Relaxed point defects in Al2GaN3 (Cmc21)

Each is one defect in a periodic cell, named by the atoms that it adds and removes. Nearby atoms may have rearranged, and its site needn't be the most stable one. Unless it was free, the lattice is the bulk crystal's, which may come from another functional.

One interstitial Ga atom (Al32Ga17N48, charge +2, atomic moments summing to 0.8 μB), loosely relaxed in r2SCAN:
97
Lattice="0 10.8402 0 -9.3913 5.4201 0 0 5.4201 10.1125" pbc="T T T"
Al -3.122 3.62 0.009
Ga -4.721 6.348 -0.001
Al -6.269 9.04 0.009
Ga -4.668 11.768 -0.001
N -9.39 12.558 0.16
N 0.001 1.743 0.556
N -4.684 4.485 0.569
N -1.551 4.614 0.644
N -6.328 7.27 0.633
N -3.106 7.266 0.624
N -4.706 9.905 0.569
N -7.839 10.034 0.644
N -1.606 9.95 0.625
N -6.283 12.686 0.624
N -3.062 12.689 0.633
N -7.784 15.371 0.625
Ga 0.001 5.743 1.397
Ga 0.001 1.759 2.529
Ga -4.716 4.493 2.524
Al -6.271 7.204 2.53
Al -3.146 7.228 2.522
Ga -4.674 9.913 2.524
Al -1.581 9.928 2.522
Al -6.244 12.648 2.522
Al -3.118 12.624 2.53
Al -7.809 15.348 2.522
Al -1.645 4.458 2.665
Al -7.745 9.878 2.664
N 0 3.633 3.114
N -4.702 6.346 3.078
N 0.001 9.096 3.126
N -4.688 11.767 3.078
N -3.135 3.548 3.174
N -7.784 6.281 3.152
N -6.255 8.968 3.174
N -3.081 8.991 3.155
N -1.606 11.701 3.152
Ga -9.39 12.649 3.227
N -6.309 14.41 3.155
N -1.718 6.261 3.276
N -7.672 11.68 3.276
Ga -4.694 6.33 5.038
Al -3.13 9.021 5.047
Ga -4.696 11.75 5.038
Al -6.26 14.441 5.047
Ga 0.001 3.603 5.098
Al -6.238 9.012 5.07
Ga 0.001 9.138 5.116
Al -1.587 11.743 5.051
Al -3.152 14.432 5.07
Al -7.804 17.163 5.051
Al -1.658 6.281 5.164
Al -7.732 11.701 5.165
N 0.001 7.173 5.526
N -4.687 9.897 5.625
N 0.001 12.583 5.607
N -4.703 15.318 5.625
N -1.623 4.505 5.699
N -6.283 7.248 5.655
N -3.118 7.268 5.727
N -7.767 9.925 5.7
N -1.627 9.959 5.669
N -6.271 12.688 5.727
N -3.107 12.668 5.655
N -7.763 15.379 5.669
Al -1.601 9.932 7.539
Al -3.165 12.664 7.523
Al -7.789 15.352 7.539
Al -6.225 18.084 7.523
Al -3.129 7.242 7.61
Ga 0.001 7.19 7.558
Al -7.805 9.92 7.59
Ga -4.688 9.934 7.584
Ga 0.001 12.634 7.57
Al -6.261 12.662 7.61
Al -1.585 15.34 7.59
Ga -4.702 15.354 7.584
N 0.001 9.075 8.088
N -1.658 11.709 8.08
N 0 14.505 8.123
N -7.732 17.129 8.08
N -1.602 6.294 8.193
N -6.289 8.999 8.212
N -3.077 9.017 8.241
N -7.788 11.714 8.193
N -4.701 11.79 8.161
N -6.313 14.437 8.241
N -3.102 14.419 8.213
N -4.69 17.211 8.161
Al -1.715 11.815 9.894
Al -7.675 17.236 9.894
Ga 0.001 8.947 10.009
Al -6.253 9.042 10.102
Al -7.814 11.724 10.1
Al -3.137 14.462 10.102
Ga 0.001 14.483 10.086
Al -1.576 17.144 10.1

One interstitial Al atom (Al33Ga16N48, charge +3), loosely relaxed in r2SCAN:
97
Lattice="0 10.8402 0 -9.3913 5.4201 0 0 5.4201 10.1125" pbc="T T T"
Al -1.566 11.742 0.009
N -4.718 4.478 0.567
N -1.641 4.564 0.62
N -9.306 7.232 0.636
N 0 7.161 0.559
N -3.102 7.265 0.632
N -4.666 9.909 0.554
N -1.581 9.971 0.635
N -6.3 12.652 0.625
N -3.071 12.683 0.636
N -7.784 15.35 0.609
N -6.4 7.308 0.703
N -7.787 9.871 0.713
Al -7.911 8.147 1.566
Ga -4.657 4.465 2.524
Al -1.564 4.515 2.505
Al -3.073 7.211 2.526
Ga -0.019 7.269 2.513
Ga -4.689 9.924 2.503
Al -1.612 9.895 2.524
Al -3.176 12.642 2.522
Al -6.258 12.706 2.517
Al -7.813 15.361 2.497
Al -6.088 7.132 2.676
Al -7.797 10.168 2.719
Ga -0.207 1.65 2.757
N -9.306 9.024 2.999
N -4.585 6.301 3.137
N -7.786 6.37 3.09
N -6.377 8.966 3.091
N -0.007 9.122 3.086
N -4.737 11.776 3.086
N -6.29 14.469 3.148
N -3.049 3.559 3.159
N -1.564 6.281 3.15
N -3.118 8.975 3.156
N -1.744 11.64 3.217
N -7.788 11.869 3.206
Al -1.563 6.321 5.049
Ga -0.011 9.057 5.048
Al -6.259 14.46 5.045
Ga 0 3.624 5.069
Ga -4.645 6.311 5.111
Al -6.27 9.021 5.058
Al -3.128 9.014 5.057
Al -1.636 11.71 5.121
Al -7.815 11.802 5.098
Ga -4.708 11.759 5.051
Al -3.111 14.436 5.06
Al -7.81 17.159 5.054
N -0.007 7.201 5.622
N -4.706 9.889 5.598
N -7.783 9.978 5.623
N -0.014 12.588 5.567
N -4.681 15.3 5.621
N -1.592 4.54 5.667
N -6.293 7.243 5.651
N -3.066 7.247 5.698
N -1.621 9.944 5.689
N -6.292 12.693 5.689
N -3.115 12.671 5.706
N -7.783 15.391 5.652
Al -7.811 9.923 7.538
Al -7.809 15.365 7.54
Al -3.104 7.235 7.589
Ga -0.011 7.212 7.556
Ga -4.703 9.922 7.571
Al -1.604 9.943 7.561
Ga -0.002 12.619 7.571
Al -6.263 12.658 7.561
Al -3.132 12.661 7.593
Ga -4.669 15.345 7.565
Al -1.566 15.362 7.576
Al -6.266 18.061 7.571
N -0.003 9.086 8.106
N -4.687 17.208 8.131
N -9.382 19.907 8.115
N -1.583 6.302 8.238
N -6.308 8.998 8.188
N -3.098 9.01 8.215
N -7.783 11.709 8.167
N -1.612 11.716 8.198
N -4.714 11.795 8.172
N -6.301 14.433 8.189
N -3.076 14.434 8.215
N -7.782 17.115 8.216
Ga -0.13 9.127 9.985
Al -7.807 11.624 10.008
Al -6.174 14.502 10.022
Al -3.147 9.035 10.098
Ga -4.677 11.745 10.109
Al -1.593 11.758 10.089
Ga -0.001 14.442 10.075
Al -3.095 14.464 10.099
Al -7.814 17.153 10.109
Ga -4.676 17.19 10.084
Al -6.272 19.844 10.082

One interstitial Al atom (Al33Ga16N48, charge +2, atomic moments summing to 0.6 μB), loosely relaxed in r2SCAN:
97
Lattice="0 10.8402 0 -9.3913 5.4201 0 0 5.4201 10.1125" pbc="T T T"
Al -1.559 0.906 0.011
Ga -4.684 6.327 0.001
Al -7.815 11.728 0.002
N -4.715 4.473 0.563
N -1.645 4.567 0.616
N -9.307 7.231 0.601
N 0.001 7.162 0.558
N -3.099 7.265 0.63
N -4.669 9.906 0.553
N -1.586 9.972 0.635
N -6.303 12.653 0.624
N -3.071 12.681 0.635
N -7.782 15.352 0.608
N -6.413 7.311 0.707
N -7.784 9.874 0.717
Al -7.942 8.143 1.569
Ga -4.655 4.468 2.522
Al -1.558 4.516 2.503
Al -3.07 7.21 2.522
Ga -0.017 7.267 2.515
Ga -4.688 9.925 2.505
Al -1.614 9.895 2.524
Al -3.177 12.641 2.522
Al -6.258 12.708 2.516
Al -7.809 15.365 2.499
Al -6.088 7.132 2.672
Al -7.793 10.175 2.718
Ga -0.222 1.63 2.767
N -9.304 9.042 2.998
N -4.578 6.305 3.134
N -7.764 6.354 3.104
N -6.372 8.968 3.097
N -0.005 9.123 3.086
N -4.74 11.781 3.085
N -6.286 14.468 3.147
N -3.046 3.56 3.159
N -1.564 6.282 3.152
N -3.117 8.969 3.154
N -1.779 11.621 3.235
N -7.781 11.878 3.212
Al -1.562 6.318 5.049
Ga -0.009 9.059 5.05
Ga -4.706 11.759 5.049
Al -6.258 14.462 5.042
Ga -4.649 6.314 5.106
Ga -9.39 9.045 5.055
Al -6.27 9.019 5.057
Al -3.129 9.012 5.052
Al -1.641 11.709 5.125
Al -7.814 11.8 5.101
Al -3.108 14.437 5.058
Al -7.804 17.159 5.05
N -0.008 7.199 5.624
N -4.705 9.887 5.599
N -7.779 9.977 5.628
N -0.013 12.586 5.568
N -4.68 15.3 5.618
N -1.593 4.539 5.672
N -6.293 7.245 5.664
N -3.065 7.247 5.699
N -1.625 9.942 5.689
N -6.29 12.696 5.69
N -3.116 12.676 5.714
N -7.778 15.392 5.655
Al -7.808 9.919 7.536
Al -7.807 15.366 7.54
Al -3.103 7.234 7.588
Ga -0.01 7.214 7.561
Ga -4.703 9.923 7.571
Al -1.606 9.945 7.557
Al -6.26 12.658 7.561
Al -3.133 12.662 7.597
Ga -4.669 15.346 7.564
Al -1.566 15.363 7.577
Ga -9.389 18.039 7.57
Al -6.266 18.061 7.577
N -0.004 9.096 8.086
N -4.685 17.208 8.132
N -9.381 19.909 8.115
N -1.586 6.3 8.237
N -6.306 8.997 8.191
N -3.096 9.009 8.214
N -7.776 11.704 8.157
N -1.613 11.717 8.198
N -4.712 11.796 8.172
N -6.299 14.434 8.19
N -3.075 14.434 8.218
N -7.778 17.113 8.222
Ga -0.131 9.127 9.97
Al -7.809 11.626 9.999
Al -6.182 14.499 10.027
Al -3.145 9.032 10.097
Al -1.591 11.76 10.089
Ga -0.003 14.446 10.077
Al -3.096 14.462 10.1
Ga -4.677 17.19 10.087
Al -6.271 19.844 10.084

N in place of one Ga atom (Al32Ga15N49, charge +2), loosely relaxed in r2SCAN:
96
Lattice="0 10.8402 0 -9.3913 5.4201 0 0 5.4201 10.1125" pbc="T T T"
Ga 0.001 3.652 0.045
Al -7.789 6.305 0.068
Al -1.602 11.724 0.067
N -4.699 4.474 0.552
N -1.614 4.53 0.626
N 0.001 7.171 0.557
N -6.298 7.265 0.624
N -3.091 7.251 0.636
N -7.777 9.95 0.626
N -4.691 9.893 0.552
N -1.601 9.952 0.63
N -6.299 12.671 0.636
N -3.092 12.686 0.625
N -7.788 15.373 0.629
N 0 1.757 0.947
Ga -4.725 4.516 2.508
Al -1.613 4.453 2.491
N -9.389 7.214 2.512
Al -3.122 7.228 2.526
Ga 0.001 7.174 2.507
Al -6.295 7.297 2.491
Al -7.778 9.873 2.492
Ga -4.668 9.936 2.508
Al -1.504 9.926 2.492
Al -6.269 12.647 2.526
Al -3.095 12.717 2.492
Al -7.885 15.346 2.491
N -8.103 6.477 3.039
N -9.39 8.694 2.976
N -1.29 11.895 3.041
N -1.593 6.226 3.146
N -4.755 6.385 3.085
N 0.001 9.035 3.095
N -7.799 11.646 3.147
N -4.637 11.804 3.085
N -3.115 3.602 3.161
N -6.277 9.022 3.162
N -3.04 9.046 3.154
N -6.352 14.465 3.155
Al -1.568 6.304 5.044
Al -7.821 11.724 5.045
Ga 0 3.569 5.088
Ga -4.701 6.335 5.055
Al -6.263 9.033 5.056
Al -3.109 9.035 5.057
Ga 0.001 9.03 5.052
Ga -4.689 11.754 5.055
Al -1.517 11.771 5.078
Al -6.282 14.455 5.058
Al -3.127 14.453 5.055
Al -7.876 17.191 5.078
N -6.328 7.245 5.648
N -4.691 9.889 5.611
N -9.39 12.594 5.623
N -3.063 12.665 5.648
N -4.7 15.311 5.61
N -1.589 4.529 5.669
N -3.076 7.246 5.675
N -7.801 9.948 5.669
N -1.589 9.985 5.659
N 0 12.607 5.686
N -6.313 12.666 5.675
N -7.801 15.406 5.66
Al -3.107 7.23 7.585
Al -7.824 9.943 7.592
Ga -4.698 9.924 7.572
Al -1.573 9.943 7.582
Ga -9.39 12.629 7.578
Al -3.113 12.648 7.566
Ga 0 12.627 7.635
Al -6.282 12.651 7.585
Ga -4.692 15.344 7.572
Al -7.817 15.363 7.583
Al -1.566 15.364 7.592
Al -6.277 18.067 7.567
N -4.698 11.793 8.129
N -4.692 17.214 8.129
N -6.308 9.005 8.199
N -3.087 9.009 8.193
N 0 9.056 8.191
N -1.614 11.709 8.22
N -6.303 14.43 8.193
N -3.082 14.426 8.198
N 0.001 14.497 8.151
N -7.778 17.13 8.221
N -1.581 6.306 8.275
N -7.808 11.726 8.276
Al -3.132 9.034 10.078
Al -1.583 11.738 10.111
Ga -4.688 11.757 10.091
Al -3.121 14.442 10.096
Al -6.259 14.454 10.079
Al -7.806 17.158 10.111
Ga -4.701 17.176 10.091
Ga -9.39 19.872 10.095
Al -6.269 19.861 10.097

N in place of one Ga atom (Al32Ga15N49, charge -2), loosely relaxed in r2SCAN:
96
Lattice="0 10.8402 0 -9.3913 5.4201 0 0 5.4201 10.1125" pbc="T T T"
Al -6.28 3.627 0.003
Ga -4.697 6.338 0.007
Al -6.249 9.034 0.001
Al -3.101 9.048 0.008
Ga -4.685 11.767 0.008
Ga -9.382 14.479 0.006
Al -1.55 0.942 0.071
Al -7.84 6.37 0.126
N -0.013 1.906 0.621
N -4.7 4.472 0.567
N -1.627 4.584 0.569
N -6.275 7.273 0.642
N -3.08 7.261 0.61
N -4.678 9.901 0.562
N -7.756 9.988 0.604
N -1.588 9.974 0.64
N -9.385 12.604 0.552
N -6.306 12.685 0.614
N -3.098 12.687 0.626
N -7.789 15.392 0.641
N -0.549 2.422 2.306
Al -1.582 4.419 2.45
Ga -4.716 4.478 2.546
Al -3.099 7.173 2.509
Ga -0.002 7.177 2.523
Al -7.755 9.918 2.49
Ga -4.641 9.921 2.542
Al -6.279 12.632 2.514
Al -3.038 12.64 2.538
Al -6.266 7.199 2.553
Al -1.58 9.914 2.556
Al -7.815 15.38 2.557
N -9.35 9.097 2.976
N -1.595 6.234 3.132
N -4.655 6.339 3.079
N -3.087 8.906 3.149
N -4.727 11.79 3.062
N -9.385 14.454 3.094
N -3.11 3.584 3.173
N -7.596 6.194 3.199
N -6.263 9.001 3.153
N -7.784 11.683 3.152
N -6.307 14.372 3.159
N -1.931 11.475 3.313
Ga -4.696 6.329 5.031
Al -1.564 6.284 5.025
Ga -9.367 8.968 4.976
Al -6.257 9.017 5.042
Al -3.094 9.012 5.034
Al -7.808 11.718 5.046
Al -1.599 11.692 5.042
Ga -4.668 11.758 5.013
Al -6.276 14.434 5.047
Al -7.806 17.139 4.979
Al -3.112 14.434 5.051
Ga -9.386 14.456 5.056
N -4.677 9.884 5.609
N -9.384 12.575 5.622
N -0.001 12.563 5.603
N -4.693 15.302 5.621
N -1.575 4.511 5.672
N -3.07 7.224 5.691
N -6.292 7.253 5.696
N -7.784 9.942 5.68
N -1.596 9.914 5.732
N -6.303 12.652 5.701
N -3.096 12.68 5.723
N -7.778 15.362 5.699
Ga -9.384 18.051 7.547
Al -3.104 7.223 7.587
Ga -4.688 9.925 7.567
Al -1.572 9.938 7.593
Al -7.818 9.95 7.591
Ga -9.384 12.639 7.591
Al -6.277 12.645 7.6
Al -3.123 12.66 7.59
Ga -4.688 15.347 7.576
Al -7.803 15.366 7.572
Al -1.557 15.362 7.579
Al -6.264 18.076 7.574
N -9.378 14.516 8.134
N -4.69 17.211 8.149
N -9.383 19.911 8.15
N -1.59 6.296 8.247
N -6.3 9.015 8.214
N -3.091 9.002 8.215
N -1.603 11.726 8.201
N -4.695 11.786 8.157
N -6.292 14.428 8.217
N -3.077 14.439 8.222
N -7.777 17.142 8.206
N -7.794 11.723 8.273
Al -3.127 9.031 10.106
Al -1.574 11.764 10.088
Ga -9.39 14.526 10.087
Al -7.808 17.176 10.094

N in place of one Ga atom (Al32Ga15N49, charge -4), loosely relaxed in r2SCAN:
96
Lattice="0 10.8402 0 -9.3913 5.4201 0 0 5.4201 10.1125" pbc="T T T"
Ga -4.692 6.326 0
Al -6.278 9.023 0.011
Al -3.124 9.023 0.001
Al -7.819 11.72 0.005
Ga -4.686 11.759 0.01
Ga -9.388 14.47 0.006
Ga -0.033 3.485 0.365
N -4.719 4.458 0.552
N -1.724 4.636 0.557
N -6.295 7.243 0.62
N -3.101 7.264 0.618
N -4.687 9.889 0.554
N -1.614 9.928 0.636
N -9.39 12.596 0.566
N -6.303 12.668 0.623
N -3.079 12.675 0.613
N -7.775 15.35 0.634
N -7.73 9.99 0.666
N -0.4 2.934 2.196
Al -1.564 4.426 2.458
Ga -4.709 4.49 2.526
Al -6.305 7.203 2.529
Al -3.11 7.195 2.516
Ga -4.645 9.928 2.53
Al -6.251 12.658 2.523
Al -2.973 12.66 2.526
Ga -0.002 7.175 2.557
Al -1.573 9.926 2.556
Al -7.743 9.98 2.554
Al -7.822 15.381 2.552
N -4.689 11.802 3.047
N -4.677 6.353 3.062
N -3.094 8.935 3.147
N -9.386 14.46 3.116
N -3.126 3.595 3.176
N -7.61 6.189 3.213
N -1.623 6.28 3.155
N -6.255 9.001 3.154
N -9.313 9.395 3.234
N -7.738 11.761 3.19
N -6.294 14.4 3.154
N -1.845 11.511 3.287
Ga -4.707 6.334 5.013
Al -6.263 9.015 5.037
Al -3.096 9.026 5.032
Al -1.577 11.696 5.029
Ga -4.659 11.762 4.995
Al -6.277 14.449 5.04
Al -3.118 14.439 5.044
Al -7.819 17.136 4.99
Al -1.555 6.29 5.064
Ga -9.379 9.002 5.053
Al -7.818 11.737 5.097
Ga -9.39 14.422 5.113
N -4.684 9.89 5.601
N -4.698 15.311 5.621
N -9.388 17.987 5.627
N -1.616 4.507 5.7
N -3.101 7.241 5.663
N -6.299 7.25 5.696
N -7.755 9.943 5.695
N -1.606 9.926 5.741
N -9.389 12.565 5.694
N -6.269 12.673 5.676
N -3.088 12.677 5.707
N -7.773 15.364 5.715
Al -3.146 7.213 7.547
Al -7.79 9.917 7.564
Ga -4.692 9.915 7.562
Al -1.55 9.922 7.629
Al -6.234 12.639 7.561
Al -3.113 12.642 7.573
Al -7.838 15.342 7.609
Ga -4.7 15.338 7.579
Al -1.594 15.333 7.565
Ga -9.381 18.035 7.563
Al -6.278 18.052 7.575
Ga -9.39 12.627 7.915
N -4.667 11.772 8.147
N -4.719 17.197 8.149
N -9.386 19.912 8.144
N -1.732 6.219 8.155
N -6.289 8.975 8.214
N -3.107 8.985 8.195
N -7.653 11.643 8.156
N -1.604 11.739 8.199
N -6.293 14.412 8.222
N -3.103 14.402 8.222
N -9.385 14.556 8.186
N -7.777 17.136 8.226
N -9.387 12.484 10.015
Al -3.128 9.031 10.089
Al -7.788 11.699 10.078
Al -1.586 11.762 10.086
Al -1.596 17.118 10.072
Al -6.278 19.852 10.109

N in place of one Ga atom (Al32Ga15N49, charge -6), loosely relaxed in r2SCAN:
96
Lattice="0 10.8402 0 -9.3913 5.4201 0 0 5.4201 10.1125" pbc="T T T"
Al -3.126 3.583 0.011
Ga -4.692 6.319 0.001
Al -1.553 6.306 0.021
Al -3.101 9.032 0.021
Ga -9.352 9.044 0.067
Al -1.467 11.794 0.404
N -4.698 9.894 0.51
N -4.701 4.468 0.567
N -1.611 4.537 0.643
N -3.083 7.21 0.584
N -6.269 7.26 0.616
N -1.589 9.866 0.568
N -7.733 9.995 0.636
N -9.377 12.59 0.576
N -6.337 12.695 0.573
N -3.175 12.7 0.572
N -7.776 15.385 0.613
N -1.231 11.936 2.194
Ga -4.68 4.445 2.547
Al -6.271 7.218 2.529
Al -3.108 7.165 2.484
Ga -4.658 9.945 2.494
Al -7.801 9.967 2.548
Al -6.323 12.687 2.471
Al -7.864 15.445 2.535
Al -1.539 4.453 2.559
Ga -0.03 7.251 2.571
Al -1.614 10.183 2.582
Al -2.937 12.466 2.589
N -4.816 11.824 2.938
N -3.125 8.878 2.997
N -4.661 6.325 3.052
N -6.272 9.015 3.137
N -0.033 9.119 3.136
N -9.341 9.266 3.103
N -6.325 14.425 3.125
N -3.074 3.528 3.191
N -7.584 6.232 3.207
N -1.616 6.285 3.167
N -7.788 11.775 3.157
N -2.687 11.075 3.971
Ga -9.377 9.036 4.943
Al -3.026 9.304 4.866
Ga -4.47 11.728 4.886
Ga -4.65 6.406 5.013
Al -6.237 9.045 5.021
Al -6.24 14.46 5.012
Al -7.797 17.167 4.976
Al -1.544 6.365 5.097
Al -7.773 11.76 5.066
Ga -9.354 14.45 5.116
Al -3.086 14.473 5.074
Al -1.617 11.704 5.227
N -3.07 7.362 5.632
N -4.699 9.9 5.627
N -6.217 12.687 5.634
N -4.674 15.36 5.597
N -9.382 18.012 5.608
N -1.58 4.561 5.691
N -6.289 7.281 5.681
N -7.75 9.953 5.655
N -9.333 12.598 5.679
N -7.725 15.396 5.696
N -1.488 9.902 5.866
N -3.073 12.803 5.858
Al -3.088 7.264 7.542
Al -7.774 9.931 7.526
Ga -4.661 9.935 7.545
Al -6.202 12.645 7.507
Al -7.785 15.382 7.565
Ga -4.665 15.366 7.562
Al -1.564 15.396 7.593
Ga -9.371 18.064 7.555
Al -6.249 18.087 7.555
Al -1.53 9.936 7.67
Al -3.104 12.691 7.668
Ga -9.376 12.639 7.898
N -1.662 6.288 8.134
N -7.627 11.655 8.132
N -4.695 17.227 8.099
N -9.354 19.923 8.12
N -6.272 9.004 8.205
N -3.081 9.035 8.238
N -4.66 11.787 8.167
N -6.275 14.423 8.192
N -3.086 14.457 8.246
N -9.328 14.62 8.181
N -7.756 17.162 8.203
N -1.578 11.745 8.252
N -9.297 12.632 9.991
Al -6.272 9.038 10.096
Al -7.76 11.734 10.054
Al -6.26 14.447 10.095
Ga -0.006 14.474 10.1
Al -7.814 17.165 10.097
Ga -4.684 17.197 10.085

N in place of one Ga atom (Al32Ga15N49, charge +1, atomic moments summing to 0.7 μB), loosely relaxed in r2SCAN:
96
Lattice="0 10.8402 0 -9.3913 5.4201 0 0 5.4201 10.1125" pbc="T T T"
Al -7.78 6.327 0.079
Al -1.602 11.745 0.084
N -9.389 12.604 0.548
N -4.702 4.482 0.563
N -1.625 4.563 0.598
N -6.285 7.278 0.636
N -3.083 7.264 0.631
N -4.682 9.903 0.563
N -7.752 9.99 0.595
N -1.587 9.971 0.642
N -6.303 12.689 0.629
N -3.098 12.696 0.641
N -7.799 15.393 0.638
N -9.374 7.349 0.886
N -9.379 7.484 2.312
Ga -4.72 4.498 2.526
Al -1.629 4.486 2.461
Al -6.236 7.24 2.525
Al -3.101 7.207 2.525
Ga 0 7.197 2.505
Al -7.752 9.914 2.458
Ga -4.67 9.921 2.527
Al -1.564 9.919 2.533
Al -6.296 12.637 2.523
Al -3.161 12.653 2.531
Al -7.837 15.355 2.528
N -9.374 8.804 2.839
N -1.575 6.233 3.147
N -4.676 6.357 3.093
N -0.001 9.05 3.095
N -7.816 11.658 3.146
N -4.727 11.782 3.094
N -3.098 3.58 3.154
N -7.702 6.279 3.152
N -6.288 9.004 3.152
N -3.079 8.977 3.164
N -1.746 11.652 3.188
N -6.321 14.411 3.162
Al -1.566 6.296 5.046
Al -6.266 9.017 5.049
Al -7.827 11.717 5.045
Al -7.818 17.152 5.037
Ga 0 3.543 5.053
Ga -4.692 6.326 5.058
Al -3.112 9.012 5.062
Ga -0.002 9.036 5.056
Ga -4.703 11.748 5.058
Al -1.587 11.722 5.053
Al -6.281 14.436 5.06
Al -3.125 14.435 5.051
N -0.001 7.167 5.627
N -4.695 9.88 5.615
N -0.005 12.567 5.606
N -4.696 15.3 5.614
N -1.582 4.513 5.661
N -6.302 7.247 5.681
N -3.072 7.228 5.695
N -7.809 9.934 5.66
N -1.603 9.947 5.696
N -6.323 12.651 5.694
N -3.097 12.668 5.69
N -7.791 15.375 5.684
Al -3.106 7.228 7.596
Al -7.825 9.947 7.588
Ga -4.701 9.926 7.573
Al -1.582 9.942 7.583
Ga -9.389 12.639 7.582
Al -6.282 12.65 7.594
Ga 0 12.628 7.573
Al -3.125 12.657 7.578
Ga -4.686 15.347 7.571
Al -7.806 15.366 7.577
Al -1.563 15.367 7.589
Al -6.267 18.077 7.573
N -4.701 11.791 8.149
N 0.001 14.493 8.14
N -4.691 17.212 8.148
N -6.311 9.017 8.21
N -3.095 9.007 8.207
N -1.608 11.721 8.203
N -6.294 14.43 8.202
N -3.077 14.437 8.213
N -9.388 14.496 8.17
N -7.782 17.143 8.201
N -1.576 6.311 8.286
N -7.811 11.73 8.283
Al -6.276 9.042 10.107
Al -3.138 9.038 10.089
Ga -4.684 11.763 10.106
Al -1.583 11.764 10.09
Al -6.245 14.461 10.085
Al -3.11 14.461 10.11
Ga -9.382 14.573 10.105
Al -7.803 17.187 10.087
Ga -4.701 17.184 10.106
Ga -9.389 19.888 10.098

N in place of one Ga atom (Al32Ga15N49, charge -1, atomic moments summing to 0.7 μB), loosely relaxed in r2SCAN:
96
Lattice="0 10.8402 0 -9.3913 5.4201 0 0 5.4201 10.1125" pbc="T T T"
Al -6.282 3.632 0.007
Ga -4.693 6.343 0.011
Al -3.101 9.049 0.006
Ga -4.691 11.769 0.006
Ga -9.381 14.478 0.005
Al -1.584 11.771 0.076
Al -7.826 6.373 0.189
N -4.703 4.479 0.573
N -1.629 4.595 0.569
N -3.078 7.268 0.62
N -4.674 9.905 0.565
N -7.749 9.99 0.587
N -1.584 9.977 0.643
N -9.383 12.605 0.55
N -6.305 12.688 0.621
N -3.103 12.694 0.632
N -6.269 7.285 0.657
N -7.795 15.394 0.656
N -0.051 1.974 0.792
N -0.619 2.502 2.073
Al -1.604 4.453 2.45
Ga -4.714 4.474 2.55
Al -3.093 7.186 2.518
Al -7.743 9.89 2.464
Ga -4.643 9.914 2.542
Ga -9.379 12.598 2.516
Al -6.271 12.619 2.519
Al -3.046 12.634 2.542
Al -6.253 7.195 2.567
Al -1.56 9.92 2.557
Al -7.811 15.37 2.571
N -9.348 8.964 2.885
N -1.578 6.231 3.136
N -4.644 6.337 3.089
N -7.788 11.649 3.144
N -4.706 11.781 3.075
N -9.379 14.444 3.099
N -3.096 3.578 3.168
N -7.627 6.211 3.177
N -3.073 8.93 3.158
N -6.26 8.996 3.158
N -6.303 14.363 3.169
N -1.797 11.547 3.257
Ga -4.691 6.323 5.043
Al -1.561 6.282 5.031
Ga -9.389 8.939 4.984
Al -6.26 9.011 5.048
Al -3.1 9.004 5.047
Al -7.814 11.704 5.039
Ga -4.681 11.748 5.03
Al -1.587 11.693 5.035
Al -7.803 17.133 4.975
Al -6.275 14.42 5.058
Al -3.116 14.427 5.051
Ga -9.385 14.45 5.056
N -4.683 9.877 5.617
N -9.382 12.57 5.625
N -4.693 15.293 5.622
N -9.388 17.971 5.607
N -1.574 4.505 5.666
N -6.292 7.245 5.692
N -3.063 7.218 5.697
N -7.806 9.927 5.668
N -1.598 9.92 5.718
N -6.316 12.635 5.713
N -3.093 12.666 5.709
N -7.778 15.359 5.694
Al -3.105 7.225 7.593
Ga -4.694 9.925 7.574
Al -1.581 9.942 7.582
Al -7.83 9.952 7.6
Ga -9.384 12.633 7.581
Al -6.287 12.641 7.619
Al -3.125 12.658 7.583
Ga -4.687 15.345 7.576
Al -7.798 15.368 7.567
Al -1.556 15.36 7.583
Ga -9.382 18.051 7.552
Al -6.266 18.078 7.572
N -9.383 14.507 8.13
N -4.69 17.212 8.15
N -6.309 9.019 8.216
N -3.092 9.004 8.214
N -1.604 11.726 8.197
N -4.698 11.787 8.16
N -6.292 14.428 8.215
N -3.076 14.438 8.219
N -7.777 17.141 8.204
N -9.388 19.91 8.153
N -1.582 6.302 8.267
N -7.818 11.732 8.322
Al -3.135 9.039 10.103
Al -1.577 11.777 10.082
Al -6.238 14.457 10.105
Ga -9.386 14.588 10.052
Al -7.802 17.186 10.089
